Relaxed structures from a DFT study of these cases:
- a Ge dangling bond (backed by two Si and one Ge) with added H near the interface of SiO2 on relaxed Si0.5Ge0.5(001)
- a Ge dangling bond (backed by two Si and one Ge) near the interface of SiO2 on relaxed Si0.5Ge0.5(001)

They can include metastable forms and reference structures, such as a clean host or a free molecule. Learned potentials proposed many of the starting structures, and made any amorphous part.

A periodic cell (Ge47H4O72Si89), relaxed in r2SCAN:
212
Lattice="11.1006 0 0 0 11.1006 0 0.0499 0.6202 30.3851" pbc="T T T"
Si 4.93 10.518 0.027
O 10.362 5.536 0.056
O 10.918 0.418 0.296
Ge 1.614 7.332 0.42
Ge 6.568 1.159 0.536
Si 6.629 6.238 0.511
O 6.313 7.835 0.524
O 3.412 10.936 0.493
Si 4.66 4.78 0.611
Si 0.923 1.517 0.814
Si 9.897 10.323 0.781
Si 9.485 4.436 0.869
Si 5.534 8.775 1.642
Si 2.828 5.78 1.81
Si 2.628 0.35 1.877
Ge 5.578 2.972 1.901
Ge 0.072 8.607 1.89
Si 8.214 0.229 2.034
Ge 10.951 3.092 2.113
Si 8.132 5.7 2.222
Ge 4.176 7.289 3.147
Ge 4.072 1.649 3.291
Si 1.433 4.449 3.285
Ge 9.67 7.22 3.288
Si 1.46 9.925 3.319
Si 6.913 9.855 3.295
Ge 9.562 1.631 3.452
Si 6.891 4.242 3.504
Ge 5.493 0.17 4.66
Ge 11.082 0.173 4.7
Si 2.743 3.056 4.701
Ge 5.464 5.767 4.676
Ge 11.086 5.779 4.683
Si 2.811 8.572 4.687
Si 8.308 8.573 4.717
Si 8.281 2.994 4.895
Ge 1.398 1.608 6.084
Si 4.083 4.407 6.109
Si 9.703 4.399 6.134
Ge 6.954 7.127 6.079
Ge 1.417 7.169 6.082
Si 4.126 9.926 6.101
Si 9.672 9.918 6.111
Ge 6.903 1.536 6.152
Si 2.758 0.181 7.481
Si 8.31 0.153 7.511
Ge 5.512 3.019 7.494
Ge 11.105 3.013 7.503
Si 2.729 5.739 7.501
Si 8.311 5.733 7.499
Ge 5.551 8.566 7.476
Ge 11.099 8.568 7.498
Ge 4.11 1.59 8.891
Ge 9.684 1.577 8.879
Si 1.401 4.366 8.902
Si 6.961 4.355 8.886
Ge 4.125 7.143 8.863
Ge 9.671 7.14 8.89
Si 1.415 9.922 8.896
Si 6.956 9.906 8.895
Si 2.768 3.009 10.279
Si 8.333 2.986 10.266
Ge 5.532 5.719 10.26
Ge 11.073 5.7 10.284
Si 2.778 8.541 10.274
Si 8.299 8.546 10.272
Ge 5.555 11.283 10.283
Ge 11.107 11.277 10.295
Si 9.667 9.894 11.639
Ge 1.433 1.611 11.695
Ge 6.989 1.599 11.692
Si 9.678 4.322 11.681
Si 4.132 4.358 11.665
Ge 1.42 7.093 11.662
Ge 6.943 7.125 11.668
Si 4.152 9.898 11.655
Si 8.294 5.681 13.028
Ge 11.056 8.499 12.992
Si 2.83 11.278 13.031
Ge 11.116 3.016 13.115
Ge 5.583 3.063 13.064
Si 2.758 5.659 13.084
Ge 5.521 8.522 13.081
Si 8.353 11.253 13.062
Si 1.383 9.895 14.274
Ge 4.247 1.586 14.434
Ge 9.697 7.006 14.405
Si 7.014 9.846 14.419
Ge 9.698 1.581 14.48
Si 6.929 4.454 14.521
Ge 4.07 7.093 14.475
Si 1.445 4.321 14.573
Si 2.617 8.525 15.728
Si 8.313 3.035 15.815
Si 8.374 8.454 15.771
Ge 0.078 11.222 15.788
Ge 5.707 11.242 15.822
Si 2.816 2.864 15.915
Ge 0.038 5.74 15.964
Ge 5.509 5.84 15.983
Si 10.185 9.397 16.944
Ge 3.744 10.249 16.879
Si 2.005 0.842 17.008
Si 0.827 7.748 17.087
Si 7.143 1.548 17.169
Si 4.226 4.245 17.266
Ge 9.813 4.156 17.339
Si 6.965 7.305 17.296
H 10.814 3.085 17.798
O 8.382 0.912 18.08
O 7.637 6.184 18.263
O 6.413 8.461 18.34
H 3.946 9.852 18.336
Si 5.502 2.608 18.428
O 3.288 5.046 18.401
O 9.789 9.807 18.495
O 1.833 0.73 18.672
O 1.046 7.64 18.736
O 4.329 1.536 18.851
Si 8.802 5.438 19.1
Si 8.937 10.985 19.202
O 0.885 5.175 19.547
Si 2.897 1.527 19.605
Si 2.366 4.562 19.646
O 9.838 6.579 19.636
O 2.233 2.981 19.68
O 6.192 3.072 19.821
Si 0.34 6.675 19.828
Si 6.589 9.089 19.825
O 7.616 10.331 19.881
O 9.915 0.63 20.279
O 8.119 4.734 20.404
O 5.142 9.604 20.371
Si 6.677 4.165 20.89
O 5.568 5.34 20.916
O 7.115 7.962 20.887
O 3.176 0.997 21.094
O 2.972 4.993 21.073
O 3.929 7.39 21.107
O 0.706 7.147 21.325
Si 4.207 5.873 21.585
Si 4.354 8.871 21.592
Si 10.452 11.351 21.769
O 3.045 9.681 22.048
O 9.944 9.835 21.982
O 0.945 11.361 22.098
O 6.769 3.409 22.307
Si 2.549 11.209 22.282
Si 6.882 7.929 22.494
O 9.748 1.231 22.828
O 5.455 8.67 22.791
Si 0.578 6.884 22.911
O 6.892 6.409 23.031
O 11.052 5.436 23.247
O 4.236 5.756 23.199
O 8.046 8.662 23.302
Si 9.585 9.084 23.357
O 2.005 7.035 23.641
O 10.656 7.923 23.578
O 3.134 0.54 23.731
Si 6.522 2.999 23.849
O 5.135 2.213 24.08
O 9.696 3.471 24.065
Si 9.253 1.949 24.178
O 7.645 1.925 24.287
Si 3.226 6.269 24.36
Si 10.114 4.949 24.47
Si 7.199 5.886 24.54
O 9.68 10.043 24.617
O 6.608 4.383 24.708
O 8.803 5.867 24.695
Si 4.017 1.33 24.846
O 2.727 4.985 25.189
O 3.965 7.306 25.345
O 9.863 1.303 25.534
O 3.014 2.389 25.535
O 6.561 6.944 25.596
O 10.932 4.943 25.857
Si 10.201 10.86 25.869
O 4.653 11.485 26.029
O 0.7 10.676 26.068
Si 3.125 3.831 26.235
Si 5.221 7.488 26.351
O 5.257 9.039 26.825
O 4.594 4.079 26.854
O 9.468 10.29 27.197
Si 4.493 10.408 27.265
Si 10.625 4.917 27.435
O 2.898 10.163 27.419
O 2.157 3.855 27.506
Si 1.462 10.867 27.49
O 9.082 5.334 27.708
O 5.038 6.555 27.662
O 1.504 1.337 27.811
O 10.844 3.422 28.055
Si 5.16 4.985 28.061
O 0.502 6.014 28.131
O 6.683 4.456 28.228
Si 1.235 2.832 28.326
Si 10.105 9.7 28.563
O 0.573 10.141 28.629
O 10.128 8.094 28.673
O 5.004 10.863 28.765
Si 7.98 5.159 28.869
Si 0.086 7.03 29.328
O 4.369 4.831 29.468
O 7.461 6.58 29.47
H 7.261 2.208 29.61
O 9.284 10.334 29.797
O 1.601 2.89 29.891
O 8.617 4.298 30.103
H 2.701 8.937 30.261
